Relaxed point defects in HgTeO3 (P-1)

Each is one defect in a periodic cell, named by the atoms that it adds and removes. Nearby atoms may have rearranged, and its site needn't be the most stable one. Unless it was free, the lattice is the bulk crystal's, which may come from another functional.

O in place of one Hg atom (Hg11O37Te12, charge -4), loosely relaxed in r2SCAN:
60
Lattice="-6.5432 7.3974 0.0158 -2.8302 -6.8369 -6.8677 -2.7693 -7.9538 6.9389" pbc="T T T"
O -5.437 -1.777 -4.834
Hg -3.972 -5.503 -4.615
O -9.132 -3.272 -4.306
O -9.087 -0.451 -3.69
O -6.349 0.72 -3.583
O -6.25 -6.806 -3.474
O -2.648 -5.292 -3.075
Hg -5.087 -8.813 -2.486
Hg -5.519 -1.469 -2.543
O -5.57 -3.778 -2.434
O -9.98 -4.899 -2.128
Te -8.683 0.373 -2.059
Hg -2.456 -3.312 -2.028
Te -8.408 -7.066 -1.871
Hg -8.788 -3.127 -1.844
O -7.428 -8.695 -1.605
O -1.558 -1.387 -1.633
O -7.658 -1.42 -1.513
O -3.816 -7.537 -1.31
Te -5.154 -12.044 -1.187
O -4.132 -0.451 -1.115
Te -5.73 2.64 -1.065
O -9.965 -7.77 -1.043
Te -5.393 -4.705 -0.834
O -3.538 -4.761 -0.677
O -4.372 -10.627 -0.271
O -5.009 4.095 -0.135
O -6.993 -11.331 0.135
O -7.515 3.367 0.153
O -7.807 -3.983 0.331
O -5.305 -3.147 0.266
O -2.396 0.456 0.85
O -8.011 -7.043 0.89
O -8.58 0.407 1.109
Te -6.535 -9.842 1.239
O -10.64 -6.095 1.245
Te -7.056 -2.572 1.306
O -5.007 1.276 1.314
Te -6.86 4.768 1.259
Te -9.637 -7.708 1.609
Te -4.01 -0.26 1.616
O -4.56 -5.908 1.745
Hg -3.303 -4.205 1.733
Te -3.628 -7.609 1.882
Hg -9.897 -4.272 1.978
O -2.143 -2.467 1.985
O -8.874 -2.405 2.267
Hg -7.122 1.484 2.302
O -5.649 -10.87 2.502
Hg -6.99 -5.854 2.486
O -6.426 -3.68 2.707
O -5.87 -7.909 3.333
O -6.236 -0.602 3.287
O -3.036 -7.331 3.632
O -3.073 -4.115 4.321
O -9.212 -4.231 4.486
Hg -8.515 -2.032 4.544
O -6.752 -5.501 4.928
Te -5.305 -7.693 5.116
Hg -5.647 -3.694 5.15

O in place of one Hg atom (Hg11O37Te12, charge +1, atomic moments summing to 0.9 μB), loosely relaxed in r2SCAN:
60
Lattice="-6.5432 7.3974 0.0158 -2.8302 -6.8369 -6.8677 -2.7693 -7.9538 6.9389" pbc="T T T"
Hg -6.47 -3.8 -4.958
O -5.323 -2.043 -4.833
Hg -3.645 -5.382 -4.675
O -8.911 -3.158 -4.311
O -9.325 0.056 -3.581
O -6.354 0.693 -3.508
O -6.001 -6.904 -3.288
Hg -5.467 -1.268 -2.497
O -6.141 -3.466 -2.372
Hg -5.056 -8.851 -2.265
O -9.85 -4.841 -2.115
O -3.16 -3.003 -2.013
Hg -8.774 -3.029 -1.802
Te -8.725 0.408 -1.833
Te -2.811 0.533 -1.796
Te -8.288 -7.112 -1.678
O -3.507 -4.41 -1.667
O -7.763 -1.213 -1.537
O -7.361 -8.754 -1.371
Te -5.054 -12.139 -1.218
O -2.474 -2.393 -1.121
Te -5.841 2.725 -1.1
O -3.785 -7.546 -1.038
Te -5.507 -4.525 -0.972
O -9.92 -7.689 -0.895
O -4.296 -0.185 -0.929
O -4.378 -10.741 -0.167
O -4.801 3.975 -0.187
O -6.998 -11.471 0.082
O -7.3 -3.975 0.121
O -4.891 -3.186 0.219
O -7.336 3.233 0.184
O -8.002 -7.102 0.949
O -2.175 0.243 1.01
O -8.396 0.433 1.091
Te -6.365 -10.104 1.216
Te -6.691 -2.589 1.327
Te -6.898 4.752 1.283
O -10.605 -6.06 1.384
Te -9.649 -7.69 1.673
O -4.423 -6.07 1.699
O -4.731 1.269 1.668
Te -3.415 -7.717 1.821
Hg -3.272 -4.352 1.837
Te -3.752 -0.385 1.827
Hg -9.662 -4.282 1.975
O -2.1 -2.628 2.034
O -8.529 -2.516 2.081
Hg -6.826 -5.933 2.339
O -5.601 -11.322 2.431
Hg -7.01 1.375 2.49
O -6.115 -3.813 2.641
O -5.983 -8.062 3.448
O -6.104 -0.712 3.469
O -2.878 -7.499 3.607
O -2.975 -4.133 4.361
O -9.082 -4.046 4.464
Hg -8.292 -1.976 4.509
O -6.478 -5.693 4.794
Hg -5.522 -3.739 5.053

O in place of one Hg atom (Hg11O37Te12, charge -1, atomic moments summing to 0.9 μB), loosely relaxed in r2SCAN:
60
Lattice="-6.5432 7.3974 0.0158 -2.8302 -6.8369 -6.8677 -2.7693 -7.9538 6.9389" pbc="T T T"
Te -6.937 0.256 -5.13
Hg -6.253 -3.84 -5.041
O -5.253 -1.998 -4.736
O -9.092 -3.308 -4.278
O -9.333 -0.498 -3.385
O -6.425 0.534 -3.348
O -6.061 -6.84 -3.081
O -6.161 -3.633 -2.469
Hg -5.407 -1.464 -2.351
Hg -4.974 -8.908 -2.213
O -9.911 -4.935 -2.002
O -3.605 -4.834 -1.993
Hg -2.518 -3.046 -1.873
Hg -8.701 -3.169 -1.795
Te -8.678 0.218 -1.809
Te -8.315 -7.057 -1.578
O -1.553 -1.189 -1.609
O -7.386 -8.725 -1.431
O -7.674 -1.365 -1.319
Te -5.333 -4.774 -1.203
Te -5.787 2.734 -1.092
Te -5.125 -12.094 -1.037
O -9.951 -7.772 -1.011
O -4.107 -0.282 -1.031
O -3.711 -7.676 -0.876
O -4.309 -10.675 -0.122
O -4.853 -3.337 -0.065
O -4.987 4.034 -0.006
O -6.874 -11.297 0.186
O -7.449 -4.108 0.244
O -7.621 3.455 0.182
O -1.958 1.052 0.648
O -8.29 0.387 0.989
O -8.061 -7.132 1.056
Te -6.729 -2.688 1.218
Te -6.28 -9.884 1.314
O -4.381 -6.041 1.449
O -2.063 -0.043 1.359
Te -6.988 4.777 1.387
O -10.626 -6.073 1.551
O -4.662 1.288 1.643
Te -3.369 -7.659 1.676
Hg -3.363 -4.281 1.882
Hg -9.661 -4.271 2.01
O -2.215 -2.559 2.2
O -8.438 -2.51 2.185
Te -4.056 -0.414 2.175
Hg -6.794 -5.874 2.35
O -5.951 -3.8 2.548
Hg -7.198 1.495 2.514
O -5.357 -10.837 2.592
O -5.921 -7.847 3.312
O -5.876 -0.473 3.405
O -2.819 -7.292 3.451
O -3.014 -4.166 4.461
Hg -8.567 -1.882 4.514
O -9.291 -4.059 4.556
O -6.833 -5.377 4.873
Te -5.351 -7.533 5.066
Hg -5.652 -3.653 5.164

O in place of one Hg atom (Hg11O37Te12, charge -3, atomic moments summing to 0.9 μB), loosely relaxed in r2SCAN:
60
Lattice="-6.5432 7.3974 0.0158 -2.8302 -6.8369 -6.8677 -2.7693 -7.9538 6.9389" pbc="T T T"
O -5.071 -2.118 -4.684
Hg -5.066 -4.559 -4.546
O -9.302 -3.156 -4.33
O -6.354 0.729 -3.571
O -3.047 -7.693 -3.467
O -3.042 -4.552 -3.372
O -6.333 -6.903 -3.317
Hg -5.437 -1.362 -2.551
Hg -5.059 -8.858 -2.474
O -6.01 -3.821 -2.489
O -9.893 -4.973 -2.192
Hg -2.495 -2.974 -2.183
Te -8.344 -7.148 -1.864
Hg -8.717 -3.152 -1.917
Te -8.855 0.252 -1.836
O -7.639 -1.336 -1.667
O -7.365 -8.797 -1.579
Te -2.653 0.399 -1.576
O -3.768 -5.366 -1.481
O -1.677 -1.252 -1.329
Te -5.068 -12.174 -1.225
O -9.886 -7.835 -0.958
Te -5.533 -4.911 -1.017
Te -5.867 2.787 -1.044
O -3.653 -8.055 -0.882
O -4.279 -0.305 -0.932
O -4.273 -10.742 -0.344
O -5.168 4.205 -0.057
O -4.974 -3.43 0.032
O -7.689 3.493 0.075
O -7.585 -3.993 0.186
O -6.803 -11.458 0.255
O -7.942 -7.168 0.946
O -8.413 0.355 1.013
Te -6.313 -9.83 1.115
O -2.446 0.47 1.067
O -10.556 -6.073 1.224
Te -7.068 4.875 1.242
Te -6.794 -2.667 1.253
Te -9.633 -7.671 1.608
O -4.441 -6.091 1.581
O -4.945 1.35 1.587
Te -4.057 -0.288 1.735
Te -3.437 -7.736 1.785
Hg -3.382 -4.299 1.766
Hg -9.665 -4.285 1.866
O -2.349 -2.477 1.981
O -8.527 -2.466 2.162
O -5.042 -10.392 2.333
Hg -7.125 1.497 2.337
Hg -6.886 -5.965 2.534
O -6.128 -3.851 2.573
O -6.243 -0.764 3.348
O -5.941 -7.842 3.575
O -2.875 -7.392 3.551
O -3.073 -4.248 4.343
O -9.236 -4.086 4.457
Hg -8.523 -1.941 4.558
O -6.827 -5.414 5.04
Hg -5.629 -3.717 5.15

O in place of one Te atom (Hg12O37Te11, charge -2), loosely relaxed in r2SCAN:
60
Lattice="-6.5432 7.3974 0.0158 -2.8302 -6.8369 -6.8677 -2.7693 -7.9538 6.9389" pbc="T T T"
Hg -6.441 -3.814 -4.98
Te -6.924 0.247 -5.013
O -5.369 -2.025 -4.786
O -9.066 -3.298 -4.355
Hg -3.824 -5.567 -4.279
O -5.999 -7.005 -3.405
O -9.12 -0.283 -3.361
O -6.251 0.598 -3.296
O -3.048 -5.165 -2.369
Hg -5.004 -8.815 -2.301
O -6.231 -3.548 -2.316
Hg -5.434 -1.447 -2.253
O -9.943 -4.855 -2.022
Hg -2.463 -3.246 -1.961
Hg -8.693 -3.145 -1.769
Te -8.39 -7.046 -1.609
Te -8.674 0.346 -1.648
O -1.549 -1.417 -1.508
O -7.419 -8.687 -1.405
Te -5.65 2.576 -1.258
Te -5.166 -12.065 -1.172
O -5.529 -4.217 -1.229
O -7.732 -1.372 -1.218
O -4.053 -0.251 -0.985
O -3.763 -7.652 -0.921
O -9.988 -7.723 -0.841
O -5.183 -3.217 -0.281
O -4.472 -10.666 -0.132
O -4.985 3.931 -0.115
O -7.042 -11.363 0.094
O -7.564 3.23 0.107
O -7.78 -4.049 0.426
O -2.115 0.368 1.004
O -8.097 -7.105 1.08
Te -6.415 -9.969 1.223
Te -6.857 -2.628 1.19
O -8.451 0.423 1.171
Te -6.934 4.645 1.157
O -4.687 1.257 1.582
O -10.683 -6.104 1.679
O -4.468 -6.04 1.665
Hg -3.412 -4.27 1.7
Te -3.712 -0.398 1.69
Te -3.485 -7.703 1.877
O -2.201 -2.572 1.906
Hg -9.739 -4.195 1.972
Hg -6.78 -5.861 2.267
O -8.559 -2.351 2.297
O -5.592 -11.087 2.46
O -5.979 -3.725 2.473
Hg -7.032 1.406 2.483
O -5.823 -8.044 3.382
O -6.172 -0.569 3.517
O -2.997 -7.367 3.661
O -3.014 -4.084 4.348
O -9.153 -4.169 4.451
Hg -8.38 -1.958 4.566
O -6.692 -5.423 4.747
Hg -5.601 -3.625 4.994
Te -5.209 -7.687 5.105

O in place of one Te atom (Hg12O37Te11, charge -4), loosely relaxed in r2SCAN:
60
Lattice="-6.5432 7.3974 0.0158 -2.8302 -6.8369 -6.8677 -2.7693 -7.9538 6.9389" pbc="T T T"
Hg -6.267 -3.818 -5.059
O -5.128 -2.083 -4.703
O -9.111 -3.18 -4.384
O -8.929 -0.591 -4.238
Hg -3.279 -6.282 -3.606
O -6.308 0.525 -3.395
O -6.173 -6.859 -3.276
O -3.877 -4.653 -2.485
O -6.345 -3.546 -2.52
Hg -5.094 -8.973 -2.273
Hg -5.742 -1.297 -2.177
O -9.929 -4.777 -2.097
Hg -2.57 -3.048 -1.944
Te -8.376 -7.099 -1.791
Hg -8.756 -2.969 -1.737
O -7.449 -8.766 -1.525
O -1.553 -1.265 -1.471
O -3.663 -7.657 -1.428
Te -5.507 -4.747 -1.318
Te -5.111 -12.139 -1.14
Te -5.859 2.687 -1.139
O -9.962 -7.737 -0.982
O -4.108 -0.288 -0.957
O -7.502 -1.668 -0.691
O -4.262 -6.956 -0.298
O -4.601 -3.427 -0.322
O -4.354 -10.732 -0.142
O -4.958 3.982 -0.119
O -7.565 3.343 0.043
O -6.856 -11.398 0.177
O -7.146 -4.179 0.166
O -7.934 -7.068 1.055
Te -6.712 -2.557 1.067
O -8.37 0.511 1.107
O -2.159 0.515 1.167
Te -6.927 4.89 1.201
Te -6.211 -9.979 1.282
O -10.546 -6.172 1.565
O -4.734 1.381 1.552
Te -3.434 -7.596 1.729
Te -9.557 -7.8 1.765
Hg -3.379 -4.167 1.776
Te -3.735 -0.261 1.755
Hg -9.546 -4.351 1.875
O -4.4 -5.962 1.978
O -8.429 -2.54 1.955
O -2.175 -2.445 1.99
Hg -6.78 -5.798 2.369
Hg -7.078 1.586 2.412
O -5.234 -10.955 2.521
O -5.94 -3.719 2.504
O -5.89 -7.997 3.41
O -6.192 -0.568 3.357
O -2.858 -7.433 3.585
O -3.091 -4.206 4.413
O -9.252 -4.084 4.448
Hg -8.534 -1.929 4.46
O -6.838 -5.449 4.817
Hg -5.684 -3.705 5.022
Te -5.325 -7.605 5.131

O in place of one Te atom (Hg12O37Te11, charge -1, atomic moments summing to 0.9 μB), loosely relaxed in r2SCAN:
60
Lattice="-6.5432 7.3974 0.0158 -2.8302 -6.8369 -6.8677 -2.7693 -7.9538 6.9389" pbc="T T T"
Hg -6.436 -3.812 -5.076
Te -6.925 0.266 -5.079
O -5.363 -2.049 -4.7
O -9.043 -3.302 -4.353
Hg -3.801 -5.559 -4.309
O -6.011 -6.965 -3.415
O -9.151 -0.271 -3.415
O -6.282 0.649 -3.349
O -6.089 -3.648 -2.36
Hg -5.06 -8.774 -2.288
O -3.128 -5.184 -2.329
Hg -5.465 -1.343 -2.306
O -9.975 -4.824 -2.007
Hg -2.412 -3.286 -1.959
Hg -8.796 -3.095 -1.735
Te -8.697 0.341 -1.707
Te -8.398 -7.04 -1.639
O -1.517 -1.435 -1.514
O -7.427 -8.676 -1.418
O -5.504 -4.234 -1.262
O -7.683 -1.402 -1.327
Te -5.65 2.6 -1.261
Te -5.189 -12.056 -1.143
O -4.035 -0.334 -0.955
O -3.724 -7.719 -0.912
O -9.983 -7.692 -0.827
O -4.957 -3.298 -0.441
O -4.488 -10.664 -0.092
O -4.971 3.962 -0.141
O -7.546 3.23 0.108
O -7.071 -11.362 0.152
O -7.753 -3.998 0.439
O -8.089 -7.071 1.048
O -2.1 0.352 0.985
O -8.448 0.406 1.182
Te -6.94 4.644 1.179
Te -6.412 -9.986 1.28
Te -6.917 -2.576 1.299
O -4.688 1.26 1.522
O -10.708 -6.101 1.622
O -4.479 -6.031 1.692
Te -3.701 -0.387 1.677
Hg -3.382 -4.292 1.783
Te -3.496 -7.685 1.887
O -2.194 -2.587 1.94
Hg -9.742 -4.211 1.96
Hg -6.802 -5.871 2.322
O -8.546 -2.345 2.331
O -5.564 -11.108 2.495
O -5.97 -3.708 2.481
Hg -7.016 1.42 2.468
O -5.866 -8.075 3.401
O -6.221 -0.573 3.504
O -3.024 -7.379 3.684
O -9.158 -4.155 4.433
O -3.054 -4.07 4.395
O -6.691 -5.429 4.743
Hg -8.442 -1.957 4.671
Hg -5.595 -3.63 5.008
Te -5.213 -7.723 5.115

O in place of one Te atom (Hg12O37Te11, charge -3, atomic moments summing to 0.9 μB), loosely relaxed in r2SCAN:
60
Lattice="-6.5432 7.3974 0.0158 -2.8302 -6.8369 -6.8677 -2.7693 -7.9538 6.9389" pbc="T T T"
Hg -6.254 -3.788 -5.068
O -5.136 -2.055 -4.658
O -9.111 -3.141 -4.373
O -8.999 -0.533 -4.292
Hg -3.317 -6.19 -3.707
O -6.329 0.538 -3.38
O -6.11 -6.897 -3.314
Hg -5.226 -9.008 -2.522
O -6.359 -3.593 -2.512
O -3.848 -4.666 -2.412
Hg -5.777 -1.265 -2.157
O -9.94 -4.757 -2.066
Hg -2.562 -3.028 -1.969
Te -8.383 -7.08 -1.795
Hg -8.759 -2.991 -1.684
O -7.455 -8.748 -1.533
O -3.662 -7.815 -1.502
O -1.541 -1.273 -1.438
Te -5.51 -4.688 -1.266
Te -5.122 -12.1 -1.106
Te -5.847 2.652 -1.144
O -9.968 -7.696 -0.97
O -4.105 -0.276 -0.966
O -7.517 -1.655 -0.687
O -4.272 -7.273 -0.425
O -4.609 -3.337 -0.318
O -4.402 -10.625 -0.184
O -4.957 3.969 -0.138
O -7.543 3.3 0.057
O -6.887 -11.338 0.182
O -7.12 -4.157 0.169
O -7.946 -7.042 1.072
Te -6.704 -2.533 1.098
O -2.161 0.533 1.113
O -8.357 0.446 1.216
Te -6.915 4.885 1.164
Te -6.232 -9.929 1.295
O -10.553 -6.144 1.575
O -4.713 1.406 1.563
Hg -3.359 -4.209 1.711
Te -3.734 -0.246 1.709
Te -9.569 -7.78 1.777
Te -3.381 -7.646 1.932
O -4.371 -6.009 1.885
Hg -9.554 -4.33 1.874
O -2.194 -2.452 1.905
O -8.429 -2.53 1.987
Hg -6.767 -5.801 2.388
Hg -7.042 1.635 2.401
O -5.255 -10.949 2.504
O -5.915 -3.717 2.495
O -5.793 -7.973 3.421
O -6.183 -0.536 3.352
O -2.845 -7.463 3.728
O -3.133 -4.276 4.382
O -9.262 -4.109 4.452
Hg -8.486 -2.026 4.612
O -6.833 -5.452 4.806
Hg -5.675 -3.706 5.023
Te -5.294 -7.596 5.175

Hg in place of one O atom (Hg13O35Te12, charge +2), loosely relaxed in r2SCAN:
60
Lattice="-6.5432 7.3974 0.0158 -2.8302 -6.8369 -6.8677 -2.7693 -7.9538 6.9389" pbc="T T T"
Te -7.075 0.305 -5.164
Hg -6.573 -3.835 -5.021
O -5.481 -2.002 -4.798
Hg -3.709 -5.261 -4.49
O -9.038 -3.343 -4.366
O -2.919 -3.162 -4.356
O -9.404 -0.085 -3.467
O -6.635 0.619 -3.353
O -5.962 -6.905 -2.958
O -6.217 -3.702 -2.481
Hg -5.429 -1.516 -2.537
O -3.647 -4.777 -2.059
Hg -5.026 -8.936 -2.049
O -9.926 -4.876 -1.964
Hg -2.568 -2.953 -1.852
Te -8.56 0.33 -1.873
Hg -8.713 -3.145 -1.816
O -1.531 -1.12 -1.586
Te -8.376 -7.104 -1.537
O -7.688 -1.338 -1.528
O -7.463 -8.778 -1.269
Te -5.379 -4.768 -1.168
Te -5.921 2.836 -1.212
Te -5.114 -12.117 -1.06
O -10.048 -7.698 -0.865
O -3.596 -7.668 -0.849
Hg -4.704 0.033 -0.544
O -4.461 -10.667 -0.059
O -4.782 -3.347 -0.064
O -5.12 4.092 -0.075
O -7.735 3.506 0.127
O -7.069 -11.462 0.23
O -7.376 -4.049 0.194
O -8.169 -7.082 1.113
O -8.28 0.388 1.063
Te -6.624 -2.685 1.235
Te -6.491 -10.004 1.28
Te -3.435 -7.711 1.314
O -2.065 0.143 1.296
Te -7.001 4.759 1.335
O -4.4 -6.072 1.357
O -10.723 -5.961 1.508
O -4.628 1.082 1.656
Hg -3.336 -4.329 1.888
Hg -9.622 -4.207 1.922
O -8.38 -2.501 2.159
Te -3.581 -0.529 2.17
Hg -6.886 -5.853 2.347
O -2.17 -2.604 2.292
O -5.901 -3.856 2.537
Hg -7.002 1.349 2.561
O -5.935 -7.984 3.221
O -3.144 -7.461 3.42
O -6.098 -0.626 3.554
O -9.411 -3.957 4.441
Hg -8.291 -1.95 4.448
Te -4.734 -7.449 4.524
O -3.065 -4.177 4.495
O -6.963 -5.347 4.802
Hg -5.687 -3.697 5.135

Hg in place of one O atom (Hg13O35Te12, charge +4), loosely relaxed in r2SCAN:
60
Lattice="-6.5432 7.3974 0.0158 -2.8302 -6.8369 -6.8677 -2.7693 -7.9538 6.9389" pbc="T T T"
Hg -6.669 -3.676 -5.152
Te -6.928 0.249 -5.157
O -5.511 -1.898 -5.063
Hg -3.55 -5.58 -4.646
O -3.188 -3.361 -4.545
O -9.172 -3.36 -4.327
O -9.364 -0.055 -3.47
O -5.682 -6.159 -3.386
O -6.376 0.65 -3.395
Hg -2.165 -2.48 -3.014
O -6.357 -3.53 -2.645
Hg -5.577 -1.351 -2.515
Hg -4.949 -9.074 -2.099
O -9.807 -4.947 -1.892
Hg -8.73 -3.121 -1.812
O -3.902 -4.581 -1.748
Te -8.794 0.345 -1.717
Te -5.731 -4.994 -1.647
Te -8.355 -7.13 -1.499
O -7.794 -1.276 -1.466
O -1.524 -1.262 -1.389
O -7.405 -8.81 -1.306
Te -2.749 0.213 -1.3
Te -5.971 2.762 -1.265
Te -5.055 -12.283 -1.102
O -3.889 -7.642 -0.962
O -9.988 -7.733 -0.818
O -4.146 -0.903 -0.51
Hg -3.313 -2.959 -0.328
O -5.324 4.107 -0.124
O -7.143 -11.533 0.038
O -4.504 -10.846 -0.014
O -6.615 -3.877 0.026
O -7.889 3.495 0.162
O -8.449 0.454 0.944
Te -6.549 -10.068 1.027
O -8.101 -6.98 1.048
O -2.233 0.173 0.96
Te -6.491 -2.6 1.391
Te -7.09 4.739 1.377
O -10.625 -6.016 1.521
O -4.787 1.284 1.451
Hg -9.383 -4.357 1.677
Te -3.363 -7.746 1.779
O -4.498 -6.198 1.822
O -8.322 -2.58 1.888
Te -3.773 -0.208 2.027
Hg -3.445 -4.426 2.213
O -2.313 -2.605 2.28
Hg -7.082 1.299 2.518
Hg -6.769 -6.143 2.636
O -5.878 -3.842 2.656
O -5.917 -0.554 3.534
O -9.16 -0.059 3.506
O -6.266 -8.197 3.924
O -9.277 -3.978 4.315
O -2.926 -4.251 4.475
Hg -8.439 -1.937 4.643
O -6.969 -5.424 4.909
Hg -5.744 -3.691 5.121

Hg in place of one O atom (Hg13O35Te12, charge -2), loosely relaxed in r2SCAN:
60
Lattice="-6.5432 7.3974 0.0158 -2.8302 -6.8369 -6.8677 -2.7693 -7.9538 6.9389" pbc="T T T"
O -5.391 -2.009 -5.118
Te -6.88 0.274 -5.104
Hg -6.492 -3.751 -4.931
O -9.172 -3.256 -4.476
Hg -3.564 -5.407 -4.377
O -9.202 -0.012 -3.492
O -6.204 0.745 -3.427
O -5.852 -7.023 -2.963
Hg -4.93 -1.396 -2.576
O -6.311 -3.911 -2.416
Hg -4.954 -9.103 -2.228
O -9.852 -4.977 -2.111
O -3.681 -4.943 -2.004
Hg -8.659 -3.25 -1.895
Hg -2.725 -2.784 -1.876
Te -8.71 0.228 -1.68
Te -8.316 -7.178 -1.57
O -7.731 -1.408 -1.564
O -1.35 -0.987 -1.362
Te -6.09 2.859 -1.364
Te -5.108 -12.296 -1.267
O -7.419 -8.869 -1.251
Te -5.407 -4.922 -1.149
O -3.771 -7.824 -0.962
O -9.968 -7.769 -0.869
O -4.473 -10.849 -0.172
Hg -5.556 0.058 -0.21
O -5.301 4.092 -0.172
O -7.012 -11.553 0.005
O -4.902 -3.462 -0.021
O -7.879 3.581 0.018
O -7.521 -4.142 0.322
O -8.44 0.328 0.908
Te -6.36 -10.133 1.044
O -8.057 -7.096 0.986
Te -7.038 4.822 1.18
Te -6.697 -2.753 1.261
O -2.27 0.448 1.262
O -4.381 -6.003 1.417
O -10.633 -6.065 1.509
Hg -3.366 -4.205 1.805
Te -3.462 -7.615 1.872
Hg -9.639 -4.219 1.863
O -2.222 -2.448 2.134
O -8.409 -2.498 2.225
Te -3.711 -0.354 2.184
Hg -7.033 1.283 2.349
O -4.678 1.329 2.28
O -5.642 -11.208 2.425
Hg -6.74 -6 2.408
O -5.906 -3.844 2.579
O -5.336 -7.621 3.391
O -5.948 -0.795 3.53
O -9.074 0.296 3.45
O -2.98 -4.263 4.32
O -9.592 -3.872 4.351
Hg -8.531 -1.814 4.534
O -7.109 -5.244 4.719
Hg -5.798 -3.66 5.116
Te -5.141 -7.32 5.317

Hg in place of one O atom (Hg13O35Te12, charge +3, atomic moments summing to 0.8 μB), loosely relaxed in r2SCAN:
60
Lattice="-6.5432 7.3974 0.0158 -2.8302 -6.8369 -6.8677 -2.7693 -7.9538 6.9389" pbc="T T T"
Hg -6.554 -3.887 -5.082
O -5.455 -2.058 -4.918
Hg -3.677 -5.254 -4.504
O -9.013 -3.337 -4.373
O -2.882 -3.17 -4.396
O -9.455 -0.104 -3.397
O -6.505 0.613 -3.418
O -5.979 -6.953 -3.081
Hg -5.414 -1.385 -2.717
O -6.165 -3.545 -2.494
Hg -5.003 -8.899 -2.119
O -3.659 -4.783 -2.09
O -9.852 -4.825 -1.955
Hg -2.557 -2.993 -1.855
Hg -8.679 -3.06 -1.824
Te -8.661 0.405 -1.81
Te -8.326 -7.102 -1.561
O -7.708 -1.23 -1.447
O -7.411 -8.772 -1.303
O -1.631 -1.184 -1.32
Te -5.864 2.833 -1.267
Te -5.4 -4.673 -1.187
Te -5.071 -12.101 -1.093
O -9.972 -7.675 -0.799
O -3.657 -7.595 -0.787
Hg -5.387 -0.03 -0.363
O -4.441 -10.648 -0.073
O -4.721 -3.299 -0.08
O -5.056 4.054 -0.102
O -6.991 -11.478 0.143
O -7.318 -4.011 0.141
O -7.626 3.409 0.094
O -8.095 -7.073 1.063
Te -6.434 -10.027 1.213
O -2.021 0.218 1.205
O -8.365 0.426 1.179
Te -6.629 -2.667 1.254
Te -6.948 4.731 1.278
Te -3.498 -7.742 1.386
O -4.482 -6.125 1.526
O -10.68 -5.975 1.521
O -4.654 1.036 1.612
Te -9.78 -7.653 1.702
Hg -3.361 -4.35 1.884
Hg -9.614 -4.201 1.91
Te -3.499 -0.562 2.024
O -8.381 -2.491 2.127
O -2.159 -2.604 2.162
Hg -6.905 -5.876 2.402
O -5.894 -3.843 2.528
Hg -7.018 1.378 2.627
O -3.296 -7.669 3.523
O -6.123 -8.133 3.562
O -6.199 -0.663 3.584
O -2.985 -4.158 4.437
O -9.36 -3.912 4.436
Hg -8.237 -1.921 4.469
Te -4.794 -7.546 4.728
O -6.907 -5.339 4.75
Hg -5.625 -3.691 5.087

Hg in place of one O atom (Hg13O35Te12, charge +1, atomic moments summing to 0.8 μB), loosely relaxed in r2SCAN:
60
Lattice="-6.5432 7.3974 0.0158 -2.8302 -6.8369 -6.8677 -2.7693 -7.9538 6.9389" pbc="T T T"
Te -7.08 0.293 -5.109
Hg -6.613 -3.818 -5.009
O -5.489 -2.032 -4.846
Hg -3.729 -5.281 -4.44
O -9.118 -3.291 -4.398
O -2.903 -3.166 -4.368
O -9.372 -0.114 -3.471
O -6.647 0.665 -3.315
O -5.997 -6.963 -2.919
O -6.297 -3.854 -2.449
Hg -5.329 -1.655 -2.385
Hg -4.984 -8.952 -2.107
O -3.673 -4.821 -2.069
O -9.91 -4.908 -1.992
Hg -2.668 -2.845 -1.87
Te -8.521 0.294 -1.87
Hg -8.667 -3.191 -1.849
O -1.397 -1.045 -1.666
O -7.638 -1.376 -1.56
Te -8.386 -7.144 -1.492
O -7.465 -8.813 -1.192
Te -5.379 -4.879 -1.16
Te -5.993 2.841 -1.222
Te -5.097 -12.108 -1.052
O -3.559 -7.725 -0.868
O -10.063 -7.733 -0.838
Hg -4.304 0.223 -0.715
O -4.4 -10.673 -0.072
O -4.831 -3.425 -0.059
O -5.193 4.108 -0.089
O -7.814 3.581 0.071
O -7.012 -11.479 0.19
O -7.427 -4.111 0.253
O -8.228 0.352 1.021
O -8.181 -7.097 1.149
Te -6.634 -2.72 1.221
Te -6.501 -10.017 1.272
Te -3.395 -7.72 1.324
O -4.339 -6.068 1.295
O -2.206 0.243 1.334
Te -7.052 4.808 1.299
O -10.748 -5.99 1.518
Hg -3.33 -4.313 1.864
Hg -9.649 -4.218 1.944
O -4.759 1.161 1.882
O -8.379 -2.51 2.176
Te -3.725 -0.462 2.201
O -2.218 -2.56 2.258
Hg -6.879 -5.852 2.353
O -5.883 -3.852 2.541
Hg -7.081 1.344 2.592
O -5.788 -7.866 3.157
O -3.035 -7.382 3.363
O -6.08 -0.698 3.602
O -9.487 -3.962 4.426
Hg -8.304 -1.958 4.441
Te -4.639 -7.349 4.518
O -3.029 -4.181 4.48
O -7.036 -5.269 4.756
Hg -5.726 -3.679 5.151
